Relaxed point defects in ZnMo2O7 (P21)

Each is one defect in a periodic cell, named by the atoms that it adds and removes. Nearby atoms may have rearranged, and its site needn't be the most stable one. Unless it was free, the lattice is the bulk crystal's, which may come from another functional.

O in place of one Mo atom (Mo11O43Zn6, charge +1, atomic moments summing to 0.9 μB), loosely relaxed in r2SCAN:
60
Lattice="4.9457 0 8.4462 5.2569 -8.8428 0.6955 10.825 0 -6.3597" pbc="T T T"
O 13.076 -2.972 -5.267
O 10.568 -0.196 -4.878
O 13.133 -8.244 -4.083
O 8.947 -3.573 -3.541
Mo 12.813 -3.384 -3.392
O 11.571 -4.564 -3.167
Zn 11.34 -0.184 -3.056
O 12.252 -1.909 -2.657
O 14.279 -3.911 -2.628
O 9.532 -0.332 -2.232
O 9.248 -6.242 -2.02
Zn 9.864 -4.369 -1.973
Mo 8.526 -7.728 -1.481
O 12.203 -8.182 -1.444
O 14.566 -6.503 -1.215
Zn 15.284 -4.683 -1.037
O 17.499 -8.077 -0.86
O 8.268 -3.776 -0.797
Mo 13.79 -7.986 -0.744
O 5.503 -4.36 -0.715
O 11.041 -4.184 -0.386
O 7.48 -6.331 -0.033
Mo 7.047 -4.643 0.065
O 13.833 -3.953 0.123
O 8.829 -8.568 0.285
O 12.542 -6.362 0.601
O 17.63 -5.213 0.638
Mo 12.343 -4.655 0.7
O 16.301 -4.895 0.797
O 13.982 -8.596 1.031
O 18.077 -6.353 1.33
Mo 3.539 -0.355 1.267
O 3.49 -2.267 1.357
O 19.301 -8.486 1.669
O 7.023 -4.11 1.833
Mo 8.713 -0.214 2.127
O 8.404 -1.909 2.304
O 12.008 -4.159 2.452
O 13.437 -1.928 2.738
Mo 13.971 -0.288 2.726
O 10.256 -8.815 2.768
O 7.511 -8.499 2.83
O 15.498 -8.663 3.557
Mo 7.196 -3.405 3.605
O 12.705 -8.215 3.669
O 6.381 -1.926 4.033
Zn 5.852 -0.037 4.004
Mo 12.301 -3.438 4.201
O 6.175 -4.59 4.377
O 8.717 -3.595 4.44
O 11.531 -1.943 4.649
Zn 11.109 -0.025 4.631
O 4.02 -0.193 4.743
O 11.362 -4.602 5.09
O 9.222 -0.05 5.466
O 8.989 -6.397 5.653
Zn 9.547 -4.561 5.98
Mo 8.246 -7.86 6.235
O 11.888 -7.986 6.297
O 7.659 -4.146 6.957

O in place of one Mo atom (Mo11O43Zn6, charge -1, atomic moments summing to 0.8 μB), loosely relaxed in r2SCAN:
60
Lattice="4.9457 0 8.4462 5.2569 -8.8428 0.6955 10.825 0 -6.3597" pbc="T T T"
O 12.316 -3.897 -5.126
O 10.524 -0.018 -5.141
O 13.075 -8.158 -4.151
Mo 12.618 -3.511 -3.489
O 9.047 -3.547 -3.275
Zn 11.442 -0.094 -3.26
O 14.334 -3.81 -3.035
O 12.029 -1.894 -3.042
O 11.655 -4.634 -2.495
O 9.598 -0.168 -2.423
O 9.227 -6.2 -1.887
Zn 9.928 -4.367 -1.653
O 12.288 -8.072 -1.465
Mo 8.595 -7.766 -1.516
Zn 14.995 -4.502 -1.398
O 14.659 -6.399 -1.152
O 5.397 -4.186 -0.856
Mo 13.885 -7.918 -0.792
O 17.469 -8.159 -0.746
O 8.21 -3.762 -0.666
O 7.178 -6.273 -0.123
O 13.707 -3.888 -0.056
Mo 6.859 -4.592 0.042
O 10.849 -4.296 0.144
O 8.848 -8.36 0.245
O 12.698 -6.398 0.684
O 13.598 -0.655 0.712
Mo 12.414 -4.695 0.822
O 16.312 -4.487 0.778
O 14.107 -8.715 0.923
O 17.57 -4.647 0.884
O 3.364 -1.671 1.464
O 19.249 -7.525 1.859
O 6.746 -4.171 1.853
Mo 8.806 -0.425 1.998
Mo 8.797 -8.83 2.057
O 8.32 -2.089 2.129
O 12.439 -4.217 2.58
Mo 13.885 -0.224 2.608
O 10.37 -0.236 2.736
O 10.3 -8.367 2.85
O 7.449 -8.077 2.88
O 13.438 -1.883 3.035
O 12.92 -8.332 3.594
Mo 7.093 -3.44 3.574
O 6.422 -1.892 3.982
O 8.654 -3.718 4.334
Mo 12.501 -3.325 4.319
O 6.059 -4.532 4.465
Zn 11.153 -8.81 4.581
Zn 11.202 -0.028 4.595
O 4.11 -0.137 4.741
O 11.667 -1.903 4.916
O 11.429 -4.555 5
Zn 9.621 -4.653 5.816
O 8.752 -6.353 5.886
O 14.615 -8.837 6.069
O 11.973 -8.033 6.209
Mo 8.228 -7.993 6.332
O 7.483 -3.71 6.771

O in place of one Mo atom (Mo11O43Zn6, charge +3, atomic moments summing to 0.8 μB), loosely relaxed in r2SCAN:
60
Lattice="4.9457 0 8.4462 5.2569 -8.8428 0.6955 10.825 0 -6.3597" pbc="T T T"
O 10.712 -0.108 -4.878
O 11.661 -4.234 -4.727
O 13.213 -8.295 -4.085
O 9.081 -3.599 -3.557
Mo 12.988 -3.105 -3.586
O 11.701 -4.691 -3.484
O 14.355 -3.793 -2.83
O 12.264 -1.915 -2.617
Zn 16.677 -8.805 -2.356
O 9.641 -0.35 -2.27
O 9.278 -6.189 -1.961
Zn 9.669 -4.282 -1.851
O 12.293 -8.257 -1.467
Mo 8.547 -7.697 -1.505
O 14.629 -6.527 -1.261
Zn 15.262 -4.713 -1.176
Mo 13.87 -8.033 -0.774
O 17.556 -8.074 -0.748
O 5.449 -4.255 -0.717
O 8.205 -3.671 -0.673
O 11.131 -4.158 -0.593
O 7.389 -6.24 -0.058
O 13.888 -3.921 -0.058
Mo 6.963 -4.574 0.133
O 8.754 -8.5 0.294
O 12.594 -6.306 0.514
Mo 12.395 -4.607 0.56
O 16.107 -4.669 0.884
O 14.047 -8.636 0.995
O 17.396 -4.95 1.109
O 2.801 -2.126 1.324
Mo 3.45 -0.332 1.251
O 17.725 -6.093 1.631
O 19.331 -8.456 1.675
O 6.929 -4.112 1.93
O 4.998 -0.274 1.967
Mo 8.768 -0.277 2.093
O 12.131 -4.072 2.316
O 8.44 -1.964 2.347
O 13.659 -1.944 2.759
Mo 14.1 -0.282 2.75
O 7.654 -8.288 2.957
O 15.534 -8.703 3.55
O 12.745 -8.24 3.574
Mo 7.24 -3.424 3.686
Zn 5.955 -0.064 3.903
Mo 12.449 -3.458 4.104
O 6.463 -1.942 4.131
O 6.201 -4.595 4.497
O 8.747 -3.651 4.547
O 11.651 -1.993 4.568
O 4.12 -0.159 4.628
Zn 11.141 -0.077 4.62
O 11.508 -4.65 4.959
O 9.273 -0.004 5.468
Zn 9.786 -4.577 5.915
O 8.942 -6.336 5.985
Mo 8.357 -7.945 6.249
O 11.937 -7.939 6.213
O 7.47 -4.059 7.167

Zn in place of one O atom (Mo12O41Zn7, charge +2), loosely relaxed in r2SCAN:
60
Lattice="4.9457 0 8.4462 5.2569 -8.8428 0.6955 10.825 0 -6.3597" pbc="T T T"
O 12.839 -4.282 -5.159
O 10.437 -0.133 -4.861
O 8.996 -3.864 -3.398
Mo 12.817 -3.582 -3.434
O 12.171 -1.988 -3.384
Zn 11.485 -0.13 -3.155
O 14.421 -3.554 -2.67
O 11.757 -4.577 -2.499
O 9.779 -0.319 -2.138
O 9.438 -6.339 -1.861
Zn 9.869 -4.426 -1.689
O 12.374 -8.454 -1.559
Mo 8.616 -7.796 -1.431
O 14.513 -6.533 -1.346
Zn 15.179 -4.744 -0.987
O 5.443 -4.34 -0.895
O 17.679 -8.221 -0.774
Mo 13.865 -8.057 -0.769
O 8.194 -3.723 -0.789
O 7.35 -6.28 -0.117
O 13.596 -3.963 -0.082
Mo 6.925 -4.616 -0.012
O 10.767 -4.313 0.057
O 8.928 -8.338 0.382
O 12.542 -6.516 0.431
Mo 12.303 -4.829 0.706
O 16.04 -4.959 0.876
O 14.13 -0.069 0.933
O 13.939 -8.685 1.047
O 18.291 -6.578 1.384
Mo 17.653 -4.974 1.519
O 6.78 -4.156 1.799
O 4.286 -1.191 1.978
Mo 9.021 -8.428 2.22
Mo 8.468 -0.155 2.15
O 12.345 -4.488 2.522
O 7.662 -1.699 2.462
Mo 13.923 -0.521 2.732
O 7.448 -8.15 2.897
O 13.548 -2.216 2.926
O 10.026 -0.183 2.895
O 10.117 -7.281 2.979
Mo 7.105 -3.466 3.493
O 12.794 -7.715 3.562
Zn 4.995 -1.888 3.749
O 17.885 -8.502 4.182
Mo 12.436 -3.672 4.218
O 8.642 -3.49 4.327
O 6.076 -4.479 4.472
Zn 11.214 -6.937 4.601
Zn 11.049 -0.324 4.629
O 11.576 -2.247 4.708
O 4.072 -0.48 4.725
O 11.352 -4.957 4.925
O 9.27 -0.169 5.532
O 9.288 -6.622 5.746
Zn 9.465 -4.569 5.811
O 12.003 -7.873 6.2
Mo 8.424 -8.101 6.29
O 7.791 -4.002 6.834

Zn in place of one O atom (Mo12O41Zn7, charge -2), loosely relaxed in r2SCAN:
60
Lattice="4.9457 0 8.4462 5.2569 -8.8428 0.6955 10.825 0 -6.3597" pbc="T T T"
O 10.681 -0.792 -5.277
O 12.481 -4.229 -5.084
O 13.415 -8.45 -4.147
O 8.966 -3.744 -3.476
Mo 12.812 -3.195 -3.396
O 12.169 -1.685 -2.807
O 11.651 -4.29 -2.613
O 14.318 -3.564 -2.564
Zn 16.749 -8.659 -2.519
O 9.654 -0.116 -2.41
Zn 9.875 -4.48 -1.796
Mo 8.707 -7.97 -1.677
O 9.463 -6.39 -1.749
O 12.281 -8.131 -1.641
O 14.561 -6.341 -1.272
Zn 15.132 -4.487 -0.988
Mo 13.833 -7.881 -0.87
O 8.168 -3.978 -0.793
O 17.493 -7.996 -0.685
O 5.379 -4.555 -0.523
O 8.963 -8.804 -0.076
O 10.724 -4.339 0.059
O 13.501 -3.862 0.094
Mo 6.956 -4.735 0.211
O 7.286 -6.469 0.448
O 12.569 -6.46 0.521
Mo 12.224 -4.787 0.825
O 16 -4.63 0.833
O 14.045 -8.651 0.872
Mo 3.868 -0.561 1.048
O 18.137 -6.392 1.534
O 2.993 -2.049 1.504
O 19.352 -8.785 1.556
Mo 17.562 -4.747 1.629
O 7.018 -4.039 1.939
Mo 8.866 -0.16 1.996
Zn 7.166 -7.692 2.071
O 8.525 -1.836 2.248
O 13.259 -2.242 2.63
Mo 14.022 -0.662 2.557
O 10.312 -8.578 2.74
O 12.071 -4.538 2.654
O 15.746 -8.608 3.249
O 12.899 -8.073 3.507
Mo 7.192 -3.318 3.676
O 6.448 -1.77 3.991
Mo 12.33 -3.533 4.28
O 8.761 -3.499 4.438
Zn 11.266 -0.06 4.402
Zn 11.162 -8.722 4.528
O 6.146 -4.411 4.547
O 4.011 -0.025 4.61
O 11.666 -1.97 4.69
O 9.349 -0.148 4.971
O 11.304 -4.564 5.246
O 8.928 -6.248 5.801
Zn 9.481 -4.399 6.088
O 11.974 -8.041 6.196
Mo 8.278 -7.809 6.279
O 7.858 -3.736 7.105

Zn in place of one O atom (Mo12O41Zn7, charge +3, atomic moments summing to 0.9 μB), loosely relaxed in r2SCAN:
60
Lattice="4.9457 0 8.4462 5.2569 -8.8428 0.6955 10.825 0 -6.3597" pbc="T T T"
O 12.627 -4.231 -5.353
O 10.466 -0.024 -4.826
Mo 12.59 -3.692 -3.58
O 12.059 -2.065 -3.385
O 8.968 -3.739 -3.314
Zn 11.485 -0.139 -3.135
O 14.222 -3.785 -2.843
O 11.548 -4.701 -2.67
O 9.782 -0.273 -2.084
O 9.367 -6.343 -1.839
Zn 9.781 -4.434 -1.633
O 12.395 -8.37 -1.501
Mo 8.606 -7.827 -1.41
O 14.577 -6.481 -1.37
Zn 15.119 -4.629 -1.125
O 17.668 -8.223 -0.767
Mo 13.896 -7.976 -0.736
O 5.4 -4.518 -0.735
O 8.131 -3.821 -0.669
O 13.593 -3.829 -0.122
O 7.378 -6.401 -0.006
O 10.808 -4.305 0.028
Mo 6.905 -4.746 0.133
O 9.005 -8.418 0.389
O 12.672 -6.41 0.464
O 16.107 -4.946 0.569
Mo 12.353 -4.731 0.714
O 14.104 -0.038 0.974
O 13.925 -8.653 1.099
O 18.299 -6.535 1.296
Mo 17.664 -4.93 1.333
O 6.843 -4.272 1.949
O 4.395 -1.337 1.918
Mo 9.114 -8.543 2.215
Mo 8.53 -0.075 2.201
O 12.372 -4.377 2.533
O 7.701 -1.659 2.672
Mo 13.942 -0.443 2.795
O 7.558 -8.308 2.926
O 10.105 -0.129 2.864
O 10.223 -7.421 2.984
O 13.585 -2.129 3.028
Mo 7.377 -3.353 3.494
O 12.92 -7.609 3.609
Zn 4.438 -2.1 3.687
O 8.847 -4.03 4.091
O 17.901 -8.43 4.251
Mo 12.427 -3.632 4.262
O 5.827 -3.303 4.441
Zn 11.252 -6.968 4.627
O 11.503 -2.23 4.701
Zn 11.095 -0.268 4.686
O 3.999 -0.607 4.765
O 11.427 -4.982 4.978
O 9.285 -0.16 5.506
O 9.353 -6.739 5.74
Zn 9.594 -4.73 5.892
O 12.002 -7.939 6.216
Mo 8.414 -8.162 6.304
O 7.867 -3.994 6.656

Zn in place of one O atom (Mo12O41Zn7, charge -1, atomic moments summing to 0.9 μB), loosely relaxed in r2SCAN:
60
Lattice="4.9457 0 8.4462 5.2569 -8.8428 0.6955 10.825 0 -6.3597" pbc="T T T"
O 10.792 -0.682 -5.405
O 12.467 -4.209 -5.069
O 13.48 -8.443 -4.21
O 8.978 -3.762 -3.379
Mo 12.764 -3.272 -3.363
O 12.069 -1.76 -2.854
O 11.663 -4.387 -2.557
Zn 16.717 -8.7 -2.456
O 14.28 -3.575 -2.542
O 9.608 -0.114 -2.429
O 12.26 -8.071 -1.71
O 9.445 -6.442 -1.706
Zn 9.863 -4.521 -1.724
O 14.555 -6.339 -1.258
Zn 15.125 -4.487 -0.966
Mo 13.795 -7.87 -0.891
O 3.707 -0.052 -0.834
O 17.491 -7.986 -0.686
O 8.145 -4.088 -0.691
O 5.377 -4.513 -0.518
O 10.723 -4.344 0.095
O 13.5 -3.876 0.113
Mo 6.889 -4.758 0.302
O 12.563 -6.471 0.537
O 7.14 -6.474 0.595
O 13.983 -8.694 0.834
O 16.009 -4.651 0.836
Mo 12.228 -4.798 0.852
Mo 3.915 -0.608 1.019
O 19.337 -8.83 1.485
O 18.146 -6.391 1.552
Mo 17.562 -4.753 1.64
O 3.059 -2.053 1.551
O 6.876 -3.937 1.95
Mo 8.854 -0.174 1.955
Zn 7.111 -7.828 2.093
O 8.461 -1.838 2.248
Mo 14.099 -0.663 2.507
O 10.349 -8.55 2.672
O 12.111 -4.514 2.682
O 13.424 -2.271 2.683
O 15.757 -8.662 3.168
O 12.938 -8.043 3.484
Mo 7.168 -3.222 3.697
O 6.472 -1.675 4.052
Mo 12.373 -3.517 4.308
Zn 11.346 -0.031 4.296
O 8.726 -3.462 4.449
Zn 11.161 -8.635 4.475
O 6.124 -4.313 4.562
O 11.734 -1.936 4.663
O 9.399 -0.156 4.888
O 9.284 -8.803 5.239
O 11.291 -4.499 5.261
O 8.918 -6.216 5.819
Zn 9.471 -4.373 6.084
O 12.031 -8.022 6.17
Mo 8.282 -7.794 6.254
Mo 13.707 -8.044 6.714
O 7.852 -3.736 7.118

Mo in place of one O atom (Mo13O41Zn6, charge -2, atomic moments summing to 1.8 μB), loosely relaxed in r2SCAN:
60
Lattice="4.9457 0 8.4462 5.2569 -8.8428 0.6955 10.825 0 -6.3597" pbc="T T T"
O 12.417 -4.091 -5.258
O 15.879 -8.505 -4.324
O 13.069 -8.194 -4.063
Mo 12.615 -3.272 -3.565
O 9.242 -3.766 -3.519
O 11.746 -1.808 -3.162
O 14.282 -3.271 -2.892
O 11.755 -4.469 -2.586
Zn 16.731 -8.684 -2.495
O 9.622 0 -2.395
O 9.261 -6.511 -2.064
Zn 9.891 -4.674 -1.821
Mo 8.679 -8.027 -1.369
O 12.359 -7.932 -1.385
O 14.597 -6.164 -1.365
Zn 15.121 -4.245 -1.258
Mo 13.957 -7.688 -0.773
O 17.236 -7.74 -0.79
O 5.378 -4.417 -0.825
O 8.237 -4.017 -0.832
O 7.201 -6.568 -0.236
O 13.417 -3.636 -0.247
Mo 6.916 -4.845 -0.015
O 10.771 -4.597 0.023
O 9.174 -8.296 0.482
O 12.957 -6.234 0.724
Mo 12.36 -4.608 0.734
O 15.75 -4.517 0.809
O 14.266 -8.497 0.959
O 2.729 -1.757 1.199
O 18.064 -6.235 1.279
Mo 17.383 -4.615 1.404
Mo 3.478 -0.203 1.39
O 19.149 -8.553 1.698
O 6.868 -4.342 1.698
Mo 8.758 -0.167 2.042
O 8.015 -1.797 2.17
O 4.917 -0.458 2.369
O 12.275 -3.967 2.468
O 10.305 -0.2 2.849
Mo 14.019 -0.145 2.778
O 7.612 -8.056 3.007
O 13.811 -1.855 2.966
O 13.032 -7.884 3.523
Mo 7.571 -3.232 3.535
O 9.115 -3.958 4.092
Zn 4.77 -1.527 4.084
Mo 12.598 -3.466 4.284
O 6.17 -4.145 4.548
Zn 11.231 -0.113 4.721
O 3.373 -0.345 4.799
O 11.927 -1.969 4.877
O 11.629 -4.671 5.063
Mo 6.819 -2.271 5.404
O 9.073 -6.499 5.746
O 9.62 -0.299 5.689
Zn 9.693 -4.609 5.801
O 7.008 -0.387 5.911
Mo 8.013 -7.77 6.309
O 7.685 -3.531 6.755

Mo in place of one Zn atom (Mo13O42Zn5, charge +4), loosely relaxed in r2SCAN:
60
Lattice="4.9457 0 8.4462 5.2569 -8.8428 0.6955 10.825 0 -6.3597" pbc="T T T"
O 12.668 -4.57 -5.084
O 15.933 -8.65 -4.007
Mo 12.845 -3.492 -3.618
O 9.057 -3.52 -3.472
Mo 11.425 -0.081 -2.977
O 11.985 -1.726 -2.915
O 14.316 -3.828 -2.839
O 11.657 -4.23 -2.618
O 9.852 -0.096 -2.216
O 9.26 -6.235 -1.979
Zn 9.777 -4.36 -1.812
O 12.413 -8.226 -1.681
Mo 8.5 -7.732 -1.511
O 14.591 -6.401 -1.289
Zn 15.216 -4.517 -1.054
O 17.563 -8.002 -0.957
O 8.225 -3.741 -0.726
Mo 13.643 -7.686 -0.618
O 5.471 -4.282 -0.618
O 13.491 -3.898 -0.2
O 7.387 -6.339 -0.116
O 10.772 -4.353 0.013
Mo 7.014 -4.652 0.116
O 8.626 -8.626 0.269
O 12.628 -6.487 0.488
Mo 12.285 -4.704 0.727
O 14.085 -8.725 0.841
O 15.915 -4.594 0.844
O 17.889 -6.599 1.198
Mo 3.357 -0.376 1.264
O 2.739 -2.044 1.442
Mo 17.489 -4.928 1.501
O 19.654 -8.492 1.619
O 7.002 -4.23 1.922
Mo 8.758 -0.338 1.987
O 4.912 -0.233 1.975
O 8.45 -2.008 2.241
O 12.329 -4.196 2.472
Mo 14.133 -0.166 2.693
O 13.804 -1.824 2.753
O 7.487 -8.292 2.975
O 12.722 -8.29 3.414
O 15.498 -8.729 3.475
Mo 7.198 -3.479 3.647
Zn 5.926 -0.093 3.797
O 6.431 -1.959 4.006
O 18.068 -8.222 4.106
Mo 12.42 -3.47 4.251
O 8.754 -3.659 4.419
O 6.159 -4.59 4.523
O 11.669 -1.93 4.502
Zn 11.029 -0.102 4.542
O 4.062 -0.054 4.643
O 11.443 -4.557 5.169
O 9.301 -0.02 5.515
O 9.203 -6.323 5.948
Zn 9.616 -4.316 6.044
O 11.953 -7.997 6.088
Mo 8.419 -7.784 6.294
O 7.806 -3.97 7.019

Mo in place of one Zn atom (Mo13O42Zn5, charge +3, atomic moments summing to 0.9 μB), loosely relaxed in r2SCAN:
60
Lattice="4.9457 0 8.4462 5.2569 -8.8428 0.6955 10.825 0 -6.3597" pbc="T T T"
O 12.662 -4.533 -5.084
O 15.911 -8.69 -4.078
Mo 12.84 -3.497 -3.594
O 9.061 -3.541 -3.441
Mo 11.501 -0.122 -3.065
O 14.34 -3.797 -2.856
O 11.977 -1.78 -2.93
O 11.693 -4.287 -2.591
O 9.809 -0.043 -2.276
O 9.264 -6.242 -2.005
Zn 9.799 -4.37 -1.775
O 12.345 -8.218 -1.618
Mo 8.521 -7.737 -1.51
O 14.51 -6.338 -1.373
Zn 15.19 -4.517 -1.044
O 17.543 -8.029 -0.903
Mo 13.775 -7.786 -0.755
O 8.231 -3.722 -0.712
O 5.485 -4.327 -0.618
O 13.49 -3.85 -0.196
O 7.445 -6.33 -0.07
O 10.777 -4.453 0.015
Mo 7.033 -4.648 0.132
O 8.684 -8.624 0.263
O 12.726 -6.455 0.52
Mo 12.324 -4.747 0.726
O 15.927 -4.563 0.836
O 14.033 -8.691 0.868
O 17.898 -6.551 1.237
Mo 3.395 -0.374 1.257
O 2.766 -2.024 1.419
Mo 17.502 -4.888 1.491
O 19.555 -8.544 1.6
O 6.992 -4.203 1.93
O 4.949 -0.252 1.972
Mo 8.71 -0.275 1.998
O 8.382 -1.949 2.247
O 12.345 -4.232 2.504
Mo 14.091 -0.206 2.684
O 13.786 -1.872 2.767
O 7.526 -8.259 2.969
O 15.464 -8.696 3.48
O 12.691 -8.218 3.457
Mo 7.197 -3.441 3.659
Zn 5.927 -0.07 3.831
O 18.043 -8.251 4.137
O 6.443 -1.927 4.069
Mo 12.428 -3.485 4.254
O 8.755 -3.645 4.417
O 6.153 -4.556 4.523
O 11.658 -1.946 4.487
Zn 11.051 -0.096 4.538
O 4.065 -0.082 4.626
O 11.438 -4.565 5.175
O 9.281 -0.037 5.481
O 9.131 -6.33 5.906
Zn 9.61 -4.37 6.036
O 11.941 -7.986 6.142
Mo 8.382 -7.82 6.258
O 7.833 -3.933 7.016
